Relaxed structures: P-62m Pd2Si(10-10) on Aea2 Si2CN4(100)

3 cells of Pd2Si(10-10) on 2 of Si2CN4(100), with [1-21-3] along [011]; the film is strained by +4.2% and −4.5% in the plane and +0.6% along its normal. The learned potential PET-MAD placed the film on the substrate, for up to three pairs of terminations. DFT then relaxed up to 6 Å on each side of the interface, with the rest of the substrate held and the rest of the film rigid, and the same atoms of each slab alone.

The interface (14 C, 56 N, 54 Pd and 55 Si atoms), relaxed in r2SCAN+rVV10:
179
Lattice="-2.4176 6.9684 0 -9.6703 0 0 0 0 48" pbc="T T F"
N -10.403 2.68 6.756
N -5.568 2.68 6.756
N -7.784 0.836 7.181
N -2.949 0.836 7.181
Si -7.058 2.332 7.25
Si -2.223 2.332 7.25
N -9.822 5.425 7.243
N -4.987 5.425 7.243
C -9.958 6.603 7.212
C -5.122 6.603 7.212
Si -9.692 3.79 7.772
Si -4.857 3.79 7.772
N -8.007 3.497 8.048
N -3.172 3.497 8.048
N -10.408 3.741 9.388
N -5.573 3.741 9.388
Si -7.252 4.102 9.507
Si -2.417 4.102 9.507
N -7.523 5.763 9.69
N -2.688 5.763 9.69
C -7.47 6.93 9.989
C -2.635 6.93 9.989
N -9.898 1.131 10.275
N -5.063 1.131 10.275
Si -9.666 2.788 10.615
Si -4.831 2.788 10.615
N -7.998 3.189 10.774
N -3.163 3.189 10.774
N -10.407 3.167 12.126
N -5.572 3.167 12.126
Si -7.247 2.816 12.28
Si -2.412 2.816 12.28
N -7.527 1.196 12.665
N -2.692 1.196 12.665
C -7.495 0 12.806
C -2.66 0 12.806
N -9.944 5.772 12.947
N -5.109 5.772 12.947
Si -9.665 4.153 13.331
Si -4.83 4.153 13.331
N -7.989 3.801 13.486
N -3.154 3.801 13.486
N -10.407 3.801 14.849
N -5.572 3.801 14.849
Si -7.247 4.153 15.003
Si -2.412 4.153 15.003
N -7.527 5.772 15.388
N -2.692 5.772 15.388
C -5.077 0 15.529
C -0.242 0 15.529
N -9.944 1.196 15.67
N -5.109 1.196 15.67
Si -9.665 2.816 16.055
Si -4.83 2.816 16.055
N -7.989 3.167 16.209
N -3.154 3.167 16.209
N -10.407 3.167 17.572
N -5.572 3.167 17.572
Si -7.247 2.816 17.727
Si -2.412 2.816 17.727
N -7.527 1.196 18.111
N -2.692 1.196 18.111
C -7.495 0 18.253
C -2.66 0 18.253
N -9.944 5.772 18.394
N -5.109 5.772 18.394
Si -9.665 4.153 18.778
Si -4.83 4.153 18.778
N -7.989 3.801 18.933
N -3.154 3.801 18.933
N -10.406 3.782 20.292
N -5.572 3.828 20.301
Si -7.244 4.185 20.448
Si -2.415 4.111 20.46
N -2.675 5.745 20.826
N -7.508 5.812 20.797
N -9.714 1.173 20.896
C -2.544 6.94 20.865
C -5.125 0.032 20.965
N -5.231 1.218 21.133
Si -9.613 2.771 21.437
Si -4.87 2.825 21.507
N -3.17 3.082 21.63
N -7.983 3.239 21.689
N -2.421 0.706 22.908
Si -2.373 2.41 23.021
N -10.418 2.984 22.953
N -5.608 3.204 23.041
Si -7.26 2.808 23.198
C -4.463 6.572 23.229
N -7.509 1.121 23.395
N -4.062 5.465 23.512
C -9.834 6.897 23.526
N -9.748 5.683 23.629
Si -9.805 4.032 24.201
Si -4.572 3.968 24.22
N -3.208 2.934 24.412
N -8.112 3.606 24.489
Pd -4.248 1.668 25.916
Pd -1.778 3.618 25.913
Pd -9.685 5.869 26.035
Si -7.638 4.025 26.128
Si -10.177 1.722 26.402
Pd -5.315 4.362 26.382
Pd -2.823 6.291 26.398
Si -5.228 6.797 26.43
Pd -7.002 1.553 26.786
Pd -7.314 6.383 27.642
Pd -9.454 3.795 27.756
Pd -2.458 1.812 27.992
Si -2.596 4.371 28.143
Si -5.061 1.918 28.159
Si -9.922 6.454 28.229
Pd -9.264 1.141 28.495
Pd -6.78 3.645 28.576
Pd -4.481 5.96 28.59
Pd -3.979 0.765 30.046
Pd -6.802 1.181 30.041
Si -8.63 2.979 30.021
Pd -4.285 3.528 29.953
Pd -8.732 5.411 30.025
Pd -11.618 5.849 30.047
Si -1.447 0.762 30.089
Pd -1.411 3.182 30.061
Si -6.255 5.362 30.08
Pd -9.2 1.221 31.546
Pd -6.782 3.543 31.546
Pd -4.365 5.866 31.546
Si -5.032 1.846 31.921
Si -2.614 4.169 31.921
Si -9.867 6.492 31.921
Pd -2.317 1.574 32.258
Pd -9.569 3.897 32.258
Pd -7.152 6.22 32.258
Pd -7.152 1.574 33.465
Pd -4.735 3.897 33.465
Pd -2.317 6.22 33.465
Si -9.865 1.844 33.803
Si -7.448 4.167 33.803
Si -5.03 6.49 33.803
Pd -4.365 1.22 34.174
Pd -1.947 3.542 34.174
Pd -9.2 5.865 34.174
Si -6.227 0.698 35.677
Pd -8.723 0.784 35.679
Pd -1.898 1.19 35.678
Si -3.809 3.02 35.677
Pd -6.305 3.106 35.679
Pd -9.151 3.512 35.678
Si -11.062 5.343 35.677
Pd -3.888 5.429 35.679
Pd -6.734 5.835 35.678
Pd -4.37 1.229 37.175
Pd -1.952 3.552 37.175
Pd -9.205 5.875 37.175
Si -9.875 1.832 37.522
Si -7.458 4.155 37.522
Si -5.04 6.478 37.522
Pd -7.142 1.571 37.872
Pd -4.724 3.894 37.872
Pd -2.307 6.216 37.872
Pd -2.272 1.547 39.026
Pd -9.525 3.87 39.026
Pd -7.107 6.192 39.026
Si -4.996 1.782 39.449
Si -2.578 4.104 39.449
Si -9.831 6.427 39.449
Pd -9.186 1.212 39.767
Pd -6.769 3.534 39.767
Pd -4.351 5.857 39.767
Pd -6.693 1.115 41.017
Pd -4.276 3.438 41.017
Pd -11.528 5.76 41.017
Si -1.315 0.618 41.25
Pd -3.736 0.662 41.273
Si -8.568 2.941 41.25
Pd -1.318 2.985 41.273
Pd -8.571 5.308 41.273
Si -6.15 5.264 41.25

The strained slab of P-62m Pd2Si(10-10) alone (54 Pd and 27 Si atoms), relaxed in r2SCAN+rVV10:
81
Lattice="-2.4176 6.9684 0 -9.6703 0 0 0 0 28.8" pbc="T T F"
Pd -9.081 6.098 6.75
Pd -4.552 1.21 6.782
Pd -1.921 3.561 6.774
Si -7.367 4.413 7.129
Si -5.445 6.373 7.149
Si -9.959 1.829 7.166
Pd -7.539 1.927 7.233
Pd -4.885 3.968 7.257
Pd -2.241 6.285 7.444
Pd -2.328 1.499 8.523
Pd -9.405 3.909 8.475
Pd -7.289 6.353 8.805
Si -4.932 1.999 8.921
Si -2.657 4.187 8.872
Si -9.939 6.464 8.88
Pd -6.717 3.602 9.344
Pd -4.433 5.835 9.289
Pd -9.208 1.244 9.377
Pd -6.707 1.187 10.733
Pd -1.47 3.117 10.731
Si -1.41 0.693 10.788
Pd -3.859 0.854 10.836
Si -8.62 3.038 10.794
Pd -8.842 5.412 10.826
Pd -11.646 5.819 10.794
Pd -4.3 3.545 10.855
Si -6.276 5.401 10.86
Pd -9.201 1.234 12.303
Pd -6.784 3.557 12.303
Pd -4.366 5.88 12.303
Si -5.033 1.86 12.677
Si -2.616 4.183 12.677
Si -9.868 6.506 12.677
Pd -2.318 1.588 13.015
Pd -9.571 3.911 13.015
Pd -7.153 6.233 13.015
Pd -7.154 1.588 14.222
Pd -4.736 3.911 14.222
Pd -2.319 6.234 14.222
Si -9.867 1.858 14.559
Si -7.449 4.181 14.559
Si -5.032 6.504 14.559
Pd -4.367 1.233 14.93
Pd -1.949 3.556 14.93
Pd -9.202 5.879 14.93
Si -6.228 0.711 16.433
Pd -8.724 0.797 16.435
Pd -1.9 1.203 16.434
Si -3.811 3.034 16.433
Pd -6.306 3.12 16.435
Pd -9.153 3.526 16.434
Si -11.063 5.357 16.433
Pd -3.889 5.443 16.435
Pd -6.735 5.849 16.434
Pd -4.371 1.243 17.931
Pd -1.954 3.566 17.931
Pd -9.206 5.889 17.931
Si -9.877 1.846 18.278
Si -7.459 4.169 18.278
Si -5.042 6.492 18.278
Pd -7.144 1.585 18.628
Pd -4.726 3.907 18.628
Pd -2.308 6.23 18.628
Pd -2.274 1.56 19.782
Pd -9.526 3.883 19.782
Pd -7.109 6.206 19.782
Si -4.997 1.795 20.205
Si -2.58 4.118 20.205
Si -9.832 6.441 20.205
Pd -9.188 1.225 20.523
Pd -6.77 3.548 20.523
Pd -4.353 5.871 20.523
Pd -6.695 1.128 21.773
Pd -4.277 3.451 21.773
Pd -11.53 5.774 21.773
Si -1.317 0.632 22.006
Pd -3.737 0.676 22.03
Si -8.569 2.954 22.006
Pd -1.32 2.999 22.03
Pd -8.573 5.322 22.03
Si -6.152 5.277 22.006

The interface (14 C, 56 N, 54 Pd and 55 Si atoms), relaxed in r2SCAN+rVV10:
179
Lattice="-2.4176 6.9684 0 -9.6703 0 0 0 0 48" pbc="T T F"
N -10.403 2.68 6.775
N -5.568 2.68 6.775
N -7.784 0.836 7.201
N -2.949 0.836 7.201
C -9.958 6.603 7.231
C -5.122 6.603 7.231
Si -7.058 2.332 7.269
Si -2.223 2.332 7.269
N -9.822 5.425 7.262
N -4.987 5.425 7.262
Si -9.692 3.79 7.791
Si -4.857 3.79 7.791
N -8.007 3.497 8.068
N -3.172 3.497 8.068
N -10.408 3.741 9.407
N -5.573 3.741 9.407
Si -7.252 4.102 9.526
Si -2.417 4.102 9.526
N -7.523 5.763 9.709
N -2.688 5.763 9.709
C -7.47 6.93 10.008
C -2.635 6.93 10.008
N -9.898 1.131 10.295
N -5.063 1.131 10.295
Si -9.666 2.788 10.634
Si -4.831 2.788 10.634
N -7.998 3.189 10.794
N -3.163 3.189 10.794
N -10.407 3.167 12.145
N -5.572 3.167 12.145
Si -7.247 2.816 12.299
Si -2.412 2.816 12.299
N -7.527 1.196 12.684
N -2.692 1.196 12.684
C -7.495 0 12.825
C -2.66 0 12.825
N -9.944 5.772 12.966
N -5.109 5.772 12.966
Si -9.665 4.153 13.351
Si -4.83 4.153 13.351
N -7.989 3.801 13.505
N -3.154 3.801 13.505
N -10.407 3.801 14.868
N -5.572 3.801 14.868
Si -7.247 4.153 15.023
Si -2.412 4.153 15.023
N -7.527 5.772 15.407
N -2.692 5.772 15.407
C -5.077 0 15.548
C -0.242 0 15.548
N -9.944 1.196 15.69
N -5.109 1.196 15.69
Si -9.665 2.816 16.074
Si -4.83 2.816 16.074
N -7.989 3.167 16.228
N -3.154 3.167 16.228
N -10.407 3.167 17.592
N -5.572 3.167 17.592
Si -7.247 2.816 17.746
Si -2.412 2.816 17.746
N -7.527 1.196 18.131
N -2.692 1.196 18.131
C -7.495 0 18.272
C -2.66 0 18.272
N -9.944 5.772 18.413
N -5.109 5.772 18.413
Si -9.665 4.153 18.797
Si -4.83 4.153 18.797
N -7.989 3.801 18.952
N -3.154 3.801 18.952
N -10.413 3.822 20.321
N -5.585 3.786 20.305
Si -2.41 4.228 20.443
Si -7.251 4.196 20.456
N -7.448 5.864 20.71
N -2.648 5.881 20.762
C -5.031 0.053 21.029
C -0.252 0.077 21.071
N -9.993 1.241 21.39
N -5.09 1.215 21.366
Si -9.715 2.905 21.608
Si -4.813 2.881 21.551
N -8.022 3.256 21.698
N -3.147 3.259 21.655
N -5.599 3.4 23.026
N -10.448 3.397 23.112
Si -7.221 2.876 23.172
N -9.262 5.849 23.242
Si -2.478 3.21 23.256
N -5.269 6.24 23.275
C -7.101 0.048 23.367
C -2.819 0.451 23.547
N -7.397 1.212 23.578
N -2.857 1.626 23.876
Si -4.894 4.699 23.99
N -3.245 4.409 24.142
Si -9.548 4.425 24.204
N -8.006 3.656 24.462
Pd -5.3 2.814 25.87
Pd -7.821 0.792 25.985
Pd -2.847 5.377 25.978
Si -7.776 3.209 26.138
Si -0.547 0.724 26.291
Si -5.515 5.257 26.273
Pd -4.86 0.055 26.439
Pd -2.261 2.467 26.408
Pd -9.765 4.869 26.518
Pd -2.33 0.014 27.873
Si -4.128 1.809 27.864
Pd -9.449 2.44 27.871
Si -1.861 4.229 27.984
Pd -7.239 4.705 27.968
Si -9.057 6.623 27.987
Pd -6.591 2.027 28.131
Pd -4.309 4.213 28.102
Pd -11.526 6.634 28.184
Pd -2.284 2.363 29.411
Pd -4.699 0.076 29.472
Pd -9.616 4.741 29.454
Si -0.616 0.719 29.927
Si -7.88 3.031 29.908
Si -5.463 5.313 29.902
Pd -7.44 0.426 30.273
Pd -4.975 2.687 30.319
Pd -2.653 4.99 30.295
Pd -2.697 0.451 31.409
Pd -9.95 2.773 31.409
Pd -7.532 5.096 31.409
Si -5.41 0.721 31.746
Si -2.992 3.044 31.746
Si -10.245 5.366 31.746
Pd -9.58 0.096 32.117
Pd -7.163 2.419 32.117
Pd -4.745 4.741 32.117
Pd -7.114 0.066 33.621
Si -9.024 1.897 33.62
Pd -1.85 1.983 33.623
Pd -4.696 2.389 33.621
Si -6.607 4.22 33.62
Pd -9.103 4.306 33.623
Pd -2.279 4.712 33.621
Si -4.189 6.542 33.62
Pd -6.685 6.628 33.623
Pd -9.58 0.097 35.124
Pd -7.162 2.42 35.124
Pd -4.745 4.743 35.124
Si -5.412 0.723 35.498
Si -2.994 3.046 35.498
Si -10.247 5.368 35.498
Pd -2.697 0.45 35.836
Pd -9.949 2.773 35.836
Pd -7.532 5.096 35.836
Pd -7.477 0.405 36.955
Pd -5.059 2.728 36.955
Pd -2.642 5.051 36.955
Si -0.615 0.707 37.342
Si -7.867 3.03 37.342
Si -5.45 5.353 37.342
Pd -4.744 0.095 37.759
Pd -2.327 2.418 37.759
Pd -9.579 4.74 37.759
Pd -6.647 1.935 39.105
Pd -4.23 4.258 39.105
Pd -11.482 6.58 39.105
Pd -2.309 0.067 39.245
Pd -9.562 2.39 39.245
Pd -7.144 4.713 39.245
Si -4.167 1.863 39.337
Si -1.75 4.186 39.337
Si -9.002 6.509 39.337
Pd -4.752 0.094 40.821
Pd -2.334 2.417 40.821
Pd -9.587 4.74 40.821
Si -0.557 0.738 40.983
Si -7.81 3.061 40.983
Si -5.393 5.384 40.983
Pd -7.82 0.699 41.286
Pd -5.403 3.021 41.286
Pd -2.985 5.344 41.286

The strained slab of P-62m Pd2Si(10-10) alone (54 Pd and 27 Si atoms), relaxed in r2SCAN+rVV10:
81
Lattice="-2.4176 6.9684 0 -9.6703 0 0 0 0 28.8" pbc="T T F"
Pd -2.999 5.269 6.74
Pd -7.998 0.75 6.803
Pd -5.486 3.133 6.824
Si -0.756 0.634 7.073
Si -7.886 3.098 7.074
Si -5.38 5.5 7.09
Pd -9.628 4.787 7.23
Pd -4.769 0.175 7.289
Pd -2.457 2.375 7.256
Pd -9.646 2.36 8.703
Si -1.79 4.177 8.683
Si -9.095 6.552 8.698
Si -4.259 1.932 8.784
Pd -7.169 4.734 8.768
Pd -6.732 1.961 8.946
Pd -2.383 0.077 8.969
Pd -4.258 4.322 8.981
Pd -11.591 6.561 8.951
Pd -9.601 4.728 10.249
Pd -4.838 0.094 10.289
Pd -2.345 2.45 10.292
Si -0.64 0.724 10.726
Si -7.942 3.026 10.707
Si -5.544 5.337 10.733
Pd -7.535 0.394 11.09
Pd -5.082 2.726 11.1
Pd -2.621 5.032 11.148
Pd -2.753 0.465 12.224
Pd -10.005 2.788 12.224
Pd -7.588 5.111 12.224
Si -5.465 0.736 12.562
Si -3.048 3.058 12.562
Si -10.3 5.381 12.562
Pd -9.635 0.111 12.933
Pd -7.218 2.433 12.933
Pd -4.8 4.756 12.933
Pd -7.169 0.081 14.437
Si -9.079 1.912 14.436
Pd -1.905 1.998 14.438
Pd -4.751 2.404 14.437
Si -6.662 4.234 14.436
Pd -9.158 4.32 14.438
Pd -2.334 4.726 14.437
Pd -6.74 6.643 14.438
Si -4.244 6.557 14.436
Pd -9.635 0.112 15.94
Pd -7.218 2.435 15.94
Pd -4.8 4.758 15.94
Si -5.467 0.738 16.314
Si -3.05 3.06 16.314
Si -10.302 5.383 16.314
Pd -2.752 0.465 16.652
Pd -10.005 2.788 16.652
Pd -7.587 5.111 16.652
Pd -7.532 0.42 17.77
Pd -5.114 2.743 17.77
Pd -2.697 5.066 17.77
Si -0.67 0.722 18.158
Si -7.923 3.045 18.158
Si -5.505 5.368 18.158
Pd -4.8 0.11 18.575
Pd -2.382 2.433 18.575
Pd -9.635 4.755 18.575
Pd -6.703 1.95 19.921
Pd -4.285 4.273 19.921
Pd -11.538 6.595 19.921
Pd -2.365 0.082 20.061
Pd -9.617 2.405 20.061
Pd -7.2 4.728 20.061
Si -4.223 1.878 20.152
Si -1.805 4.201 20.152
Si -9.058 6.524 20.152
Pd -4.807 0.109 21.636
Pd -2.389 2.432 21.636
Pd -9.642 4.755 21.636
Si -0.613 0.753 21.799
Si -7.866 3.076 21.799
Si -5.448 5.399 21.799
Pd -7.875 0.714 22.102
Pd -5.458 3.036 22.102
Pd -3.04 5.359 22.102

The interface (14 C, 56 N, 54 Pd and 55 Si atoms), relaxed in r2SCAN+rVV10:
179
Lattice="-2.4176 6.9684 0 -9.6703 0 0 0 0 48" pbc="T T F"
N -10.403 2.68 6.619
N -5.568 2.68 6.619
N -7.784 0.836 7.045
N -2.949 0.836 7.045
Si -7.058 2.332 7.113
Si -2.223 2.332 7.113
N -9.822 5.425 7.106
N -4.987 5.425 7.106
C -9.958 6.603 7.075
C -5.122 6.603 7.075
Si -9.692 3.79 7.635
Si -4.857 3.79 7.635
N -8.007 3.497 7.911
N -3.172 3.497 7.911
N -10.408 3.741 9.251
N -5.573 3.741 9.251
Si -7.252 4.102 9.37
Si -2.417 4.102 9.37
N -7.523 5.763 9.553
N -2.688 5.763 9.553
C -7.47 6.93 9.852
C -2.635 6.93 9.852
N -9.898 1.131 10.139
N -5.063 1.131 10.139
Si -9.666 2.788 10.478
Si -4.831 2.788 10.478
N -7.998 3.189 10.637
N -3.163 3.189 10.637
N -10.407 3.167 11.989
N -5.572 3.167 11.989
Si -7.247 2.816 12.143
Si -2.412 2.816 12.143
N -7.527 1.196 12.528
N -2.692 1.196 12.528
C -7.495 0 12.669
C -2.66 0 12.669
N -9.944 5.772 12.81
N -5.109 5.772 12.81
Si -9.665 4.153 13.195
Si -4.83 4.153 13.195
N -7.989 3.801 13.349
N -3.154 3.801 13.349
N -10.407 3.801 14.712
N -5.572 3.801 14.712
Si -7.247 4.153 14.867
Si -2.412 4.153 14.867
N -7.527 5.772 15.251
N -2.692 5.772 15.251
C -5.077 0 15.392
C -0.242 0 15.392
N -9.944 1.196 15.533
N -5.109 1.196 15.533
Si -9.665 2.816 15.918
Si -4.83 2.816 15.918
N -7.989 3.167 16.072
N -3.154 3.167 16.072
N -10.407 3.167 17.436
N -5.572 3.167 17.436
Si -7.247 2.816 17.59
Si -2.412 2.816 17.59
N -7.527 1.196 17.974
N -2.692 1.196 17.974
C -7.495 0 18.116
C -2.66 0 18.116
N -9.944 5.772 18.257
N -5.109 5.772 18.257
Si -9.665 4.153 18.641
Si -4.83 4.153 18.641
N -7.989 3.801 18.796
N -3.154 3.801 18.796
N -5.575 3.787 20.147
N -10.411 3.811 20.167
Si -7.243 4.177 20.304
Si -2.413 4.189 20.308
N -7.436 5.828 20.625
N -2.704 5.825 20.665
C -5.053 0.034 20.875
C -0.246 0.04 20.898
N -9.938 1.22 21.142
N -5.14 1.209 21.14
Si -9.684 2.877 21.433
Si -4.826 2.858 21.389
N -8.001 3.225 21.528
N -3.146 3.198 21.515
N -5.597 3.332 22.86
Si -7.253 2.925 23.049
N -10.418 3.299 22.951
Si -2.415 2.971 23.071
N -9.603 5.913 23.051
C -7.3 0.123 23.264
N -2.67 1.235 23.375
N -7.466 1.296 23.566
C -2.749 0.094 23.681
Si -9.65 4.476 24.045
N -8.038 3.85 24.243
N -3.149 3.938 24.227
Si -4.826 4.128 24.187
N -5.296 5.915 24.179
Si -7.818 3.526 25.945
Pd -7.647 1.108 26.024
Pd -2.89 5.624 26.017
Si -0.401 0.976 26.099
Si -5.461 5.761 26.148
Pd -2.469 2.894 26.235
Pd -5.443 3.355 26.268
Pd -9.81 5.188 26.371
Pd -4.815 0.637 26.464
Pd -2.229 0.509 27.538
Pd -9.575 2.739 27.53
Pd -7.281 5.123 27.6
Si -8.971 6.927 27.939
Si -4.014 2.228 28.005
Si -1.83 4.449 27.957
Pd -9.136 0.043 28.252
Pd -6.917 2.47 28.427
Pd -4.484 4.879 28.43
Pd -9.363 4.774 29.414
Pd -4.318 0.08 29.514
Pd -1.935 2.423 29.503
Si -8.934 2.15 29.853
Si -6.527 4.471 29.87
Si -4.037 6.854 29.864
Pd -7.154 0.44 30.233
Pd -4.737 2.769 30.202
Pd -2.358 5.097 30.235
Pd -9.635 0.489 31.712
Pd -2.811 0.895 31.714
Si -5.307 0.981 31.711
Pd -7.217 2.812 31.712
Pd -10.064 3.218 31.714
Si -2.889 3.304 31.711
Pd -4.8 5.135 31.712
Pd -7.646 5.541 31.714
Si -10.142 5.627 31.711
Pd -7.169 0.458 33.215
Pd -4.751 2.781 33.215
Pd -2.334 5.104 33.215
Si -8.919 2.155 33.589
Si -6.502 4.478 33.589
Si -4.084 6.801 33.589
Pd -4.382 0.105 33.927
Pd -1.964 2.427 33.927
Pd -9.217 4.75 33.927
Pd -9.216 0.104 35.134
Pd -6.799 2.427 35.134
Pd -4.381 4.75 35.134
Si -4.086 2.157 35.471
Si -1.668 4.48 35.471
Si -8.921 6.803 35.471
Pd -2.333 0.459 35.843
Pd -9.586 2.782 35.843
Pd -7.168 5.105 35.843
Pd -4.816 0.508 37.314
Si -0.458 0.962 37.301
Pd -2.399 2.831 37.314
Si -7.711 3.285 37.301
Pd -9.651 5.153 37.314
Si -5.293 5.608 37.301
Pd -7.632 0.883 37.366
Pd -5.215 3.206 37.366
Pd -2.797 5.528 37.366
Pd -2.357 0.469 38.753
Pd -9.61 2.792 38.753
Pd -7.192 5.115 38.753
Si -4.053 2.168 39.271
Si -1.636 4.49 39.271
Si -8.888 6.813 39.271
Pd -9.287 0.143 39.543
Pd -6.869 2.466 39.543
Pd -4.452 4.789 39.543
Pd -4.278 0.006 40.751
Pd -1.86 2.329 40.751
Pd -9.113 4.652 40.751
Si -8.908 2.15 40.977
Si -6.49 4.472 40.977
Si -4.073 6.795 40.977
Pd -7.209 0.451 41.377
Pd -4.791 2.774 41.377
Pd -2.374 5.097 41.377

The strained slab of P-62m Pd2Si(10-10) alone (54 Pd and 27 Si atoms), relaxed in r2SCAN+rVV10:
81
Lattice="-2.4176 6.9684 0 -9.6703 0 0 0 0 28.8" pbc="T T F"
Pd -7.837 0.974 6.748
Si -7.684 3.327 6.793
Pd -5.238 3.448 6.756
Pd -2.985 5.691 6.838
Si -0.565 1.109 6.861
Si -5.446 5.79 6.87
Pd -9.659 5.219 6.993
Pd -2.329 2.961 7.07
Pd -4.861 0.618 7.15
Pd -2.349 0.539 8.3
Pd -9.495 2.847 8.295
Pd -7.232 5.083 8.297
Si -4.067 2.331 8.627
Si -1.639 4.627 8.621
Si -9.008 6.84 8.623
Pd -6.729 2.41 8.933
Pd -9.309 0.219 9.069
Pd -4.553 4.895 9.12
Pd -4.41 0.116 10.172
Pd -1.946 2.488 10.176
Pd -9.253 4.8 10.208
Si -8.876 2.225 10.557
Si -6.541 4.472 10.559
Si -4.083 6.866 10.57
Pd -7.171 0.498 10.892
Pd -4.737 2.795 10.897
Pd -2.344 5.13 10.881
Pd -9.634 0.524 12.399
Pd -2.81 0.93 12.4
Si -5.305 1.016 12.398
Pd -7.216 2.847 12.399
Pd -10.062 3.253 12.4
Si -2.888 3.339 12.398
Pd -4.798 5.17 12.399
Pd -7.645 5.576 12.4
Si -10.141 5.662 12.398
Pd -7.167 0.493 13.902
Pd -4.75 2.816 13.902
Pd -2.332 5.139 13.902
Si -8.918 2.19 14.276
Si -6.5 4.513 14.276
Si -4.083 6.836 14.276
Pd -4.38 0.14 14.614
Pd -1.963 2.463 14.614
Pd -9.216 4.785 14.614
Pd -9.215 0.14 15.821
Pd -6.797 2.462 15.821
Pd -4.38 4.785 15.821
Si -4.085 2.192 16.158
Si -1.667 4.515 16.158
Si -8.92 6.838 16.158
Pd -2.332 0.494 16.529
Pd -9.585 2.817 16.529
Pd -7.167 5.14 16.529
Pd -4.815 0.543 18.001
Si -0.457 0.998 17.988
Pd -2.397 2.866 18.001
Si -7.709 3.32 17.988
Pd -9.65 5.189 18.001
Si -5.292 5.643 17.988
Pd -7.631 0.918 18.053
Pd -5.213 3.241 18.053
Pd -2.796 5.564 18.053
Pd -2.356 0.505 19.439
Pd -9.609 2.828 19.439
Pd -7.191 5.15 19.439
Si -4.052 2.203 19.957
Si -1.634 4.526 19.957
Si -8.887 6.849 19.957
Pd -9.285 0.178 20.23
Pd -6.868 2.501 20.23
Pd -4.45 4.824 20.23
Pd -4.277 0.042 21.437
Pd -1.859 2.365 21.437
Pd -9.112 4.687 21.437
Si -8.907 2.185 21.664
Si -6.489 4.508 21.664
Si -4.072 6.83 21.664
Pd -7.207 0.486 22.064
Pd -4.79 2.809 22.064
Pd -2.372 5.132 22.064
